Relaxed structures: R-3c Al2O3(01-12) on Immm CsO(011)

4 cells of Al2O3(01-12) on 5 of CsO(011), with [2-1-10] along [01-1]; the film is strained by +4.6% and +3.6% in the plane and −2.5% along its normal. The learned potential PET-MAD placed the film on the substrate, for up to three pairs of terminations. DFT then relaxed up to 6 Å on each side of the interface, with the rest of the substrate held and the rest of the film rigid, and the same atoms of each slab alone.

The interface (80 Al, 40 Cs and 160 O atoms), relaxed in r2SCAN+rVV10:
280
Lattice="0 9.8374 0 -10.7018 -4.9187 0 0 0 50.4" pbc="T T F"
Cs -8.578 1.579 7.301
Cs -4.298 1.579 7.301
Cs -0.017 1.579 7.301
Cs -6.438 6.498 7.301
Cs -2.157 6.498 7.301
O -6.441 -0.266 8.025
O -2.16 -0.266 8.025
O -8.581 4.653 8.025
O -4.301 4.653 8.025
O -0.02 4.653 8.025
O -6.44 0.745 9.14
O -2.159 0.745 9.14
O -8.58 5.663 9.14
O -4.299 5.663 9.14
O -0.019 5.663 9.14
Cs -8.574 -1.161 9.783
Cs -4.294 -1.161 9.783
Cs -6.434 3.757 9.783
Cs -2.153 3.758 9.783
Cs -0.013 8.676 9.783
Cs -6.421 0.898 12.246
Cs -2.14 0.898 12.246
Cs -8.561 5.817 12.246
Cs -4.281 5.817 12.246
Cs 0 5.817 12.246
O -8.561 -1.008 12.881
O -4.281 -1.008 12.881
O -6.421 3.91 12.881
O -2.14 3.91 12.881
O 0 8.829 12.881
O -8.561 -0.03 14.028
O -4.281 -0.03 14.028
O -6.421 4.888 14.028
O -2.14 4.888 14.028
O 0 9.807 14.028
Cs -6.421 -1.937 14.663
Cs -8.561 2.982 14.663
Cs -4.281 2.982 14.663
Cs 0 2.982 14.663
Cs -2.14 7.901 14.663
Cs -8.561 0.122 17.103
Cs -4.281 0.122 17.103
Cs 0 0.122 17.103
Cs -6.421 5.04 17.103
Cs -2.14 5.04 17.103
O -6.421 -1.784 17.738
O -8.561 3.135 17.738
O -4.281 3.135 17.738
O 0 3.135 17.738
O -2.14 8.053 17.738
O -6.421 -0.807 18.885
O -2.14 -0.807 18.885
O -8.561 4.112 18.885
O -4.281 4.112 18.885
O 0 4.112 18.885
Cs -8.561 -2.712 19.52
Cs -6.421 2.206 19.52
Cs -2.14 2.206 19.52
Cs -4.281 7.125 19.52
Cs 0 7.125 19.52
Cs -6.409 -0.652 21.999
Cs -2.126 -0.655 21.992
Cs -10.679 -0.638 21.979
Cs -8.536 4.271 22.007
Cs -4.291 4.28 21.985
O -2.133 2.36 22.603
O -8.552 -2.561 22.71
O -6.407 2.327 22.651
O -10.677 2.362 22.689
O -4.268 7.286 22.737
O -10.68 3.42 23.737
O -6.401 3.381 23.709
O -2.133 3.417 23.655
O -8.557 -1.5 23.754
O -4.262 -1.494 23.782
Cs -4.248 1.46 24.42
Cs -0.031 1.475 24.415
Cs -2.107 6.371 24.43
Cs -8.533 1.441 24.451
Cs -6.416 6.406 24.478
O -10.305 -3.794 27.572
O -7.621 -2.994 27.572
O -10.306 1.121 27.567
O -4.955 1.13 27.575
O -7.637 1.933 27.571
O -2.282 1.93 27.572
O -4.957 6.033 27.566
O -2.277 6.847 27.571
Al -4.008 7.526 27.939
Al -9.342 -2.31 27.952
Al -1.334 0.446 27.974
Al -6.68 0.453 27.97
Al -9.371 2.615 27.966
Al -4.005 2.616 27.982
Al -6.682 5.355 27.983
Al -1.325 5.364 27.976
O -5.553 -1.175 28.413
O -8.225 -0.684 28.41
O -2.876 -0.683 28.412
O -5.557 3.741 28.425
O -0.202 3.744 28.415
O -8.232 4.236 28.422
O -2.879 4.234 28.421
O -0.207 8.662 28.419
Al -7.022 -2.134 29.163
Al -9.696 0.273 29.161
Al -4.348 0.27 29.162
Al -7.036 2.782 29.166
Al -1.669 2.784 29.163
Al -9.704 5.199 29.167
Al -4.349 5.2 29.167
Al -1.686 7.702 29.164
O -9.002 -2.927 29.644
O -9.007 1.99 29.648
O -3.655 6.916 29.639
O -6.334 1.073 29.65
O -0.976 1.072 29.651
O -3.654 1.984 29.654
O -6.323 5.992 29.653
O -0.98 5.993 29.651
O -7.133 -1.396 30.865
O -9.807 -0.46 30.866
O -4.459 -0.46 30.866
O -7.136 3.523 30.868
O -1.781 3.522 30.866
O -9.81 4.459 30.868
O -4.457 4.459 30.868
O -1.785 8.442 30.867
Al -9.066 -2.163 31.282
Al -6.391 0.308 31.284
Al -1.041 0.307 31.286
Al -9.068 2.755 31.285
Al -3.715 2.755 31.285
Al -6.391 5.226 31.287
Al -1.04 5.227 31.284
Al -3.716 7.674 31.282
O -10.546 -3.116 31.954
O -7.872 1.261 31.954
O -2.521 1.261 31.955
O -10.547 1.803 31.956
O -5.196 1.803 31.956
O -7.872 6.18 31.954
O -2.522 6.18 31.953
O -5.195 6.722 31.955
Al -6.679 -2.155 32.593
Al -9.354 0.3 32.595
Al -4.003 0.3 32.595
Al -6.679 2.763 32.593
Al -1.328 2.763 32.593
Al -9.354 5.218 32.595
Al -4.003 5.218 32.595
Al -1.328 7.682 32.593
O -8.595 -1.407 32.96
O -3.244 -1.407 32.96
O -5.922 -0.448 32.959
O -8.595 3.512 32.96
O -3.244 3.512 32.96
O -5.922 4.471 32.959
O -0.571 4.471 32.959
O -0.571 9.39 32.959
O -9.45 -3.867 34.278
O -6.777 -2.908 34.276
O -9.45 1.052 34.278
O -4.099 1.052 34.278
O -6.777 2.011 34.276
O -1.426 2.011 34.276
O -4.099 5.97 34.278
O -1.426 6.929 34.276
Al -8.689 -2.159 34.643
Al -6.014 0.303 34.643
Al -0.664 0.303 34.643
Al -8.689 2.759 34.643
Al -3.338 2.759 34.643
Al -6.014 5.222 34.643
Al -0.664 5.222 34.643
Al -3.338 7.678 34.643
O -10.178 -1.204 35.309
O -4.827 -1.204 35.309
O -7.499 -0.652 35.31
O -2.148 -0.652 35.31
O -10.178 3.715 35.309
O -4.827 3.714 35.309
O -7.499 4.266 35.31
O -2.148 4.266 35.31
Al -6.31 -2.16 35.978
Al -8.986 0.304 35.977
Al -3.635 0.304 35.977
Al -6.31 2.759 35.978
Al -0.959 2.759 35.978
Al -8.986 5.222 35.977
Al -3.635 5.223 35.977
Al -0.959 7.678 35.978
O -8.228 -2.907 36.343
O -5.55 1.053 36.343
O -0.2 1.053 36.343
O -8.228 2.012 36.343
O -2.877 2.012 36.343
O -5.55 5.971 36.343
O -0.2 5.971 36.343
O -2.877 6.93 36.343
O -6.406 -1.408 37.661
O -9.083 -0.449 37.66
O -3.732 -0.449 37.66
O -6.406 3.511 37.661
O -1.055 3.511 37.661
O -9.083 4.47 37.66
O -3.732 4.47 37.66
O -1.055 8.43 37.661
Al -8.321 -2.156 38.026
Al -5.645 0.3 38.026
Al -0.294 0.3 38.026
Al -8.321 2.763 38.026
Al -2.97 2.763 38.026
Al -5.645 5.219 38.026
Al -0.294 5.219 38.026
Al -2.97 7.681 38.026
O -9.806 -3.112 38.693
O -7.134 1.255 38.692
O -1.783 1.255 38.692
O -9.806 1.807 38.693
O -4.455 1.807 38.693
O -7.134 6.174 38.692
O -1.783 6.174 38.692
O -4.455 6.726 38.693
Al -5.94 -2.163 39.353
Al -8.616 0.307 39.354
Al -3.265 0.307 39.354
Al -5.94 2.756 39.353
Al -0.589 2.756 39.353
Al -8.616 5.226 39.354
Al -3.265 5.226 39.354
Al -0.589 7.674 39.353
O -7.87 -1.393 39.761
O -10.546 -0.462 39.761
O -5.195 -0.462 39.761
O -7.87 3.525 39.761
O -2.519 3.525 39.761
O -10.546 4.456 39.761
O -5.195 4.456 39.761
O -2.519 8.444 39.761
O -8.679 -3.841 40.986
O -8.679 1.077 40.986
O -3.328 1.077 40.986
O -6.002 1.985 40.985
O -0.651 1.985 40.985
O -3.328 5.996 40.986
O -6.002 6.904 40.985
O -0.651 6.904 40.985
Al -10.658 -4.649 41.471
Al -7.982 -2.126 41.471
Al -10.658 0.27 41.471
Al -5.307 0.27 41.471
Al -7.982 2.792 41.471
Al -2.631 2.793 41.471
Al -5.307 5.189 41.471
Al -2.631 7.711 41.471
O -9.456 -1.178 42.224
O -4.105 -1.178 42.224
O -6.781 -0.679 42.223
O -9.456 3.741 42.224
O -4.105 3.741 42.224
O -6.781 4.239 42.223
O -1.43 4.239 42.223
O -1.43 9.158 42.223
Al -5.647 -2.32 42.666
Al -8.323 0.463 42.666
Al -2.972 0.463 42.666
Al -5.647 2.599 42.666
Al -0.296 2.599 42.666
Al -8.323 5.381 42.666
Al -2.972 5.381 42.666
Al -0.296 7.518 42.666
O -10.047 -3.798 43.066
O -7.372 -2.978 43.065
O -10.047 1.12 43.066
O -4.696 1.12 43.066
O -7.372 1.941 43.065
O -2.021 1.941 43.065
O -4.696 6.039 43.066
O -2.021 6.86 43.065

The strained slab of R-3c Al2O3(01-12) alone (80 Al and 120 O atoms), relaxed in r2SCAN+rVV10:
200
Lattice="0 9.8374 0 -10.7018 -4.9187 0 0 0 28.8" pbc="T T F"
O -10.303 -3.787 6.656
O -7.628 -2.969 6.655
O -10.303 1.132 6.655
O -4.952 1.131 6.655
O -7.628 1.95 6.655
O -2.277 1.95 6.656
O -4.952 6.05 6.655
O -2.277 6.869 6.655
Al -9.35 -2.31 7.053
Al -6.675 0.474 7.053
Al -1.324 0.474 7.053
Al -9.351 2.608 7.053
Al -4 2.608 7.053
Al -6.675 5.392 7.053
Al -1.324 5.392 7.053
Al -4 7.527 7.053
O -5.543 -1.167 7.499
O -8.218 -0.669 7.5
O -2.867 -0.669 7.499
O -5.543 3.751 7.499
O -0.192 3.751 7.499
O -8.218 4.249 7.499
O -2.867 4.249 7.499
O -0.192 8.67 7.499
Al -7.02 -2.116 8.244
Al -9.695 0.279 8.245
Al -4.344 0.279 8.245
Al -7.02 2.803 8.245
Al -1.669 2.803 8.245
Al -9.695 5.198 8.245
Al -4.344 5.198 8.245
Al -1.669 7.721 8.245
O -9.003 -2.923 8.734
O -6.327 1.086 8.735
O -0.976 1.086 8.735
O -9.002 1.996 8.734
O -3.651 1.996 8.734
O -6.327 6.005 8.734
O -0.976 6.005 8.735
O -3.651 6.914 8.735
O -7.129 -1.385 9.949
O -7.129 3.534 9.95
O -1.778 3.534 9.95
O -1.778 8.453 9.95
O -9.804 -0.452 9.95
O -4.454 -0.452 9.95
O -9.804 4.467 9.95
O -4.454 4.467 9.95
Al -9.062 -2.155 10.367
Al -6.387 0.319 10.367
Al -1.036 0.319 10.367
Al -9.062 2.763 10.367
Al -3.712 2.763 10.367
Al -6.387 5.237 10.367
Al -1.036 5.238 10.367
Al -3.712 7.682 10.367
O -10.543 -3.107 11.039
O -7.868 1.271 11.039
O -2.517 1.271 11.039
O -10.543 1.812 11.04
O -5.192 1.811 11.039
O -7.868 6.19 11.039
O -2.517 6.19 11.039
O -5.192 6.73 11.039
Al -6.675 -2.146 11.676
Al -9.349 0.309 11.678
Al -3.999 0.309 11.678
Al -6.675 2.773 11.676
Al -1.324 2.773 11.676
Al -9.349 5.228 11.678
Al -3.999 5.228 11.678
Al -1.324 7.691 11.676
O -8.59 -1.397 12.043
O -3.239 -1.397 12.043
O -5.917 -0.438 12.043
O -8.59 3.522 12.043
O -3.239 3.522 12.043
O -5.917 4.481 12.043
O -0.566 4.481 12.043
O -0.566 9.399 12.043
O -9.446 -3.857 13.361
O -6.772 -2.898 13.36
O -9.446 1.061 13.361
O -4.095 1.061 13.361
O -6.772 2.02 13.36
O -1.421 2.02 13.36
O -4.095 5.98 13.361
O -1.421 6.939 13.36
Al -8.684 -2.15 13.726
Al -6.01 0.313 13.726
Al -0.659 0.313 13.726
Al -8.684 2.769 13.726
Al -3.333 2.769 13.726
Al -6.01 5.232 13.726
Al -0.659 5.232 13.726
Al -3.333 7.688 13.726
O -10.173 -1.195 14.392
O -4.822 -1.194 14.392
O -7.495 -0.643 14.394
O -2.144 -0.643 14.394
O -10.173 3.724 14.392
O -4.822 3.724 14.392
O -7.495 4.276 14.394
O -2.144 4.276 14.394
Al -6.305 -2.15 15.061
Al -8.981 0.314 15.06
Al -3.631 0.313 15.06
Al -6.305 2.769 15.061
Al -0.954 2.769 15.061
Al -8.981 5.232 15.06
Al -3.631 5.232 15.06
Al -0.954 7.687 15.061
O -8.224 -2.897 15.426
O -5.546 1.062 15.426
O -0.195 1.062 15.426
O -8.224 2.021 15.426
O -2.873 2.021 15.426
O -5.546 5.981 15.426
O -0.195 5.981 15.426
O -2.873 6.94 15.426
O -6.402 -1.398 16.744
O -9.079 -0.439 16.743
O -3.728 -0.439 16.743
O -6.402 3.521 16.744
O -1.051 3.521 16.744
O -9.079 4.48 16.743
O -3.728 4.48 16.743
O -1.051 8.439 16.744
Al -8.317 -2.146 17.109
Al -5.64 0.31 17.109
Al -0.289 0.31 17.109
Al -8.317 2.772 17.109
Al -2.966 2.772 17.109
Al -5.64 5.228 17.109
Al -0.289 5.228 17.109
Al -2.966 7.691 17.109
O -9.802 -3.102 17.777
O -7.129 1.265 17.775
O -1.778 1.265 17.775
O -9.802 1.817 17.777
O -4.451 1.817 17.777
O -7.129 6.184 17.775
O -1.778 6.184 17.775
O -4.451 6.736 17.777
Al -5.936 -2.154 18.436
Al -8.612 0.317 18.437
Al -3.261 0.317 18.437
Al -5.936 2.765 18.436
Al -0.585 2.765 18.436
Al -8.612 5.236 18.437
Al -3.261 5.236 18.437
Al -0.585 7.684 18.436
O -7.865 -1.384 18.844
O -10.541 -0.453 18.844
O -5.19 -0.453 18.844
O -7.865 3.535 18.844
O -2.514 3.535 18.844
O -10.541 4.466 18.844
O -5.19 4.466 18.844
O -2.514 8.454 18.844
O -8.675 -3.832 20.069
O -8.675 1.087 20.069
O -3.324 1.087 20.069
O -5.998 1.995 20.068
O -0.647 1.995 20.068
O -3.324 6.006 20.069
O -5.998 6.914 20.068
O -0.647 6.914 20.068
Al -10.654 -4.639 20.555
Al -7.978 -2.116 20.554
Al -10.654 0.28 20.555
Al -5.303 0.28 20.555
Al -7.978 2.802 20.554
Al -2.627 2.802 20.554
Al -5.303 5.198 20.555
Al -2.627 7.721 20.554
O -9.452 -1.168 21.307
O -4.101 -1.168 21.307
O -6.776 -0.67 21.306
O -9.452 3.751 21.307
O -4.101 3.751 21.307
O -6.776 4.249 21.306
O -1.425 4.249 21.306
O -1.425 9.168 21.306
Al -5.643 -2.31 21.749
Al -8.319 0.472 21.749
Al -2.968 0.473 21.749
Al -5.643 2.609 21.749
Al -0.292 2.609 21.749
Al -8.319 5.391 21.749
Al -2.968 5.391 21.749
Al -0.292 7.527 21.749
O -10.043 -3.789 22.149
O -7.367 -2.968 22.148
O -10.043 1.13 22.149
O -4.692 1.13 22.149
O -7.367 1.951 22.148
O -2.016 1.951 22.148
O -4.692 6.049 22.149
O -2.016 6.869 22.148
